Relaxed point defects in SiC (P63mc)

Each is one defect in a periodic cell, named by the atoms that it adds and removes. Nearby atoms may have rearranged, and its site needn't be the most stable one. Unless it was free, the lattice is the bulk crystal's, which may come from another functional.

One interstitial Ga atom (C32GaSi32, charge +3), loosely relaxed in r2SCAN:
65
Lattice="7.6885 2.6634 -5.0481 -1.5377 7.9901 -5.0481 7.6885 2.6634 5.0481" pbc="T T T"
C 4.645 9.808 -8.199
C 7.651 9.8 -8.202
Si 3.083 8.87 -7.55
Si 6.139 8.852 -7.525
C 7.686 6.295 -5.755
C 4.627 6.197 -5.656
C 3.072 8.864 -5.662
C 9.223 8.862 -5.672
C 10.729 11.498 -5.678
C 6.143 8.869 -5.65
Si 12.235 12.318 -5.106
Si 4.615 4.438 -5.009
Si 3.098 7.088 -5.036
Si 6.143 7.088 -5.031
Si 9.227 7.088 -5.038
Si 4.6 9.73 -5.013
Si 7.696 9.722 -5.02
Si 10.757 9.734 -5.035
Ga 7.694 3.186 -4.199
C 1.563 4.47 -3.168
C 13.802 9.781 -3.163
C 4.614 4.431 -3.112
C 10.758 4.428 -3.118
C 3.074 7.096 -3.149
C 6.154 7.079 -3.14
C 9.22 7.081 -3.146
C 12.271 7.103 -3.121
C 4.609 9.719 -3.135
C 7.694 9.715 -3.141
C 10.771 9.768 -3.144
C 7.687 4.421 -2.807
Si -0.001 3.714 -2.605
Si 3.072 3.556 -2.493
Si 1.559 6.227 -2.515
Si 4.609 6.209 -2.507
Si 7.688 6.22 -2.489
Si 10.75 6.204 -2.496
Si 3.064 8.848 -2.522
Si 6.154 8.843 -2.528
Si 9.251 8.848 -2.533
Si 12.293 8.872 -2.497
Si 6.083 3.588 -2.337
Si 9.289 3.582 -2.337
Si 0 1.878 -1.019
C 1.552 0.847 -0.659
C 13.831 6.175 -0.655
C 3.062 3.535 -0.605
C 4.606 6.196 -0.615
C 7.696 6.218 -0.571
C 10.785 6.189 -0.602
C 9.279 8.838 -0.645
C 6.154 8.851 -0.629
C 6.115 3.531 -0.489
C 9.253 3.528 -0.49
Si 7.766 9.649 -0.062
Si 3.077 1.775 0.032
Si 4.575 4.437 0.046
Si 7.685 4.438 0.025
Si 10.784 4.434 0.048
Si 6.134 7.078 0.008
Si 9.259 7.082 0.005
C 10.79 4.444 1.926
C 7.688 4.448 2.047
Si 6.055 3.476 2.457
Si 9.32 3.47 2.456

One interstitial Ga atom (C32GaSi32, charge +1), loosely relaxed in r2SCAN:
65
Lattice="7.6885 2.6634 -5.0481 -1.5377 7.9901 -5.0481 7.6885 2.6634 5.0481" pbc="T T T"
Ga 6.158 10.652 -8.84
C 4.572 9.744 -8.114
C 7.736 9.74 -8.11
Si 3.04 8.856 -7.506
Si 6.154 8.74 -7.419
C 7.695 6.253 -5.663
C 10.736 11.519 -5.663
C 4.614 6.222 -5.639
C 3.079 8.875 -5.624
C 6.157 8.868 -5.588
C 9.241 8.871 -5.625
Si 7.69 4.481 -5.124
Si 12.268 12.41 -5.122
Si 4.6 4.449 -5.03
Si 3.084 7.103 -5.011
Si 6.15 7.08 -4.998
Si 9.235 7.102 -5.009
Si 4.606 9.759 -4.995
Si 7.711 9.755 -4.994
Si 10.77 9.761 -5.009
C 1.532 4.441 -3.12
C 4.575 4.463 -3.122
C 7.689 4.488 -3.065
C 10.795 4.463 -3.123
C 3.073 7.109 -3.12
C 6.151 7.086 -3.126
C 9.228 7.098 -3.117
C 12.289 7.112 -3.129
C 13.836 9.73 -3.123
C 4.619 9.766 -3.115
C 7.7 9.761 -3.113
C 10.77 9.769 -3.116
Si 0.008 3.547 -2.5
Si 3.058 3.553 -2.485
Si 1.58 6.192 -2.457
Si 4.605 6.232 -2.484
Si 10.773 6.232 -2.485
Si 7.691 6.258 -2.458
Si 3.086 8.876 -2.5
Si 6.158 8.86 -2.516
Si 9.244 8.869 -2.502
Si 12.293 8.864 -2.484
Si 6.028 3.624 -2.375
Si 9.349 3.621 -2.37
C 1.597 0.92 -0.652
C 13.782 6.25 -0.652
C 6.154 8.813 -0.652
C 3.078 3.557 -0.593
C 4.61 6.212 -0.593
C 7.694 6.215 -0.577
C 10.759 6.213 -0.591
C 9.27 8.854 -0.616
C 6.139 3.56 -0.542
C 9.239 3.554 -0.54
Si 7.734 9.74 -0.079
Si 3.085 1.786 0.022
Si 4.586 4.456 0.049
Si 10.785 4.454 0.05
Si 6.147 7.091 0.022
Si 9.232 7.096 0.037
Si 7.693 4.451 0.054
C 7.693 4.437 1.934
C 10.779 4.451 1.922
Si 6.134 3.563 2.533
Si 9.247 3.557 2.532

One interstitial Ga atom (C32GaSi32, charge +2, atomic moments summing to 0.6 μB), loosely relaxed in r2SCAN:
65
Lattice="7.6885 2.6634 -5.0481 -1.5377 7.9901 -5.0481 7.6885 2.6634 5.0481" pbc="T T T"
Ga 6.153 10.653 -8.91
C 4.588 9.756 -8.149
C 7.712 9.753 -8.148
Si 3.042 8.857 -7.537
Si 6.149 8.75 -7.441
C 4.622 6.216 -5.656
C 7.691 6.277 -5.688
C 3.077 8.876 -5.653
C 9.23 8.876 -5.656
C 10.711 11.509 -5.688
C 6.15 8.875 -5.609
Si 7.688 4.541 -5.162
Si 12.213 12.379 -5.161
Si 4.601 4.447 -5.034
Si 3.098 7.102 -5.032
Si 6.141 7.096 -5.011
Si 9.238 7.112 -5.03
Si 4.602 9.763 -5.013
Si 7.703 9.758 -5.012
Si 10.762 9.752 -5.03
C 1.532 4.442 -3.144
C 4.578 4.46 -3.133
C 7.685 4.466 -3.101
C 10.786 4.458 -3.14
C 3.07 7.106 -3.144
C 6.148 7.092 -3.133
C 9.228 7.095 -3.14
C 12.294 7.107 -3.134
C 13.834 9.738 -3.14
C 4.614 9.764 -3.128
C 7.698 9.761 -3.127
C 10.771 9.768 -3.14
Si 0.006 3.555 -2.529
Si 3.057 3.554 -2.499
Si 1.573 6.194 -2.492
Si 4.602 6.23 -2.499
Si 10.773 6.228 -2.502
Si 7.69 6.255 -2.489
Si 3.076 8.872 -2.529
Si 6.155 8.87 -2.53
Si 9.247 8.866 -2.532
Si 12.295 8.864 -2.501
Si 6.032 3.62 -2.393
Si 9.337 3.618 -2.393
C 1.567 0.902 -0.639
C 3.074 3.555 -0.609
C 6.136 3.56 -0.56
C 9.229 3.554 -0.562
C 4.609 6.215 -0.609
C 7.691 6.214 -0.605
C 10.767 6.206 -0.608
C 13.811 6.231 -0.638
C 6.153 8.846 -0.639
C 9.289 8.842 -0.643
Si 7.785 9.71 -0.115
Si 3.084 1.787 0.011
Si 4.588 4.454 0.037
Si 7.685 4.451 0.035
Si 10.766 4.451 0.037
Si 6.145 7.089 0.011
Si 9.238 7.084 0.015
C 7.69 4.44 1.921
C 10.771 4.447 1.915
Si 6.141 3.558 2.518
Si 9.236 3.552 2.517
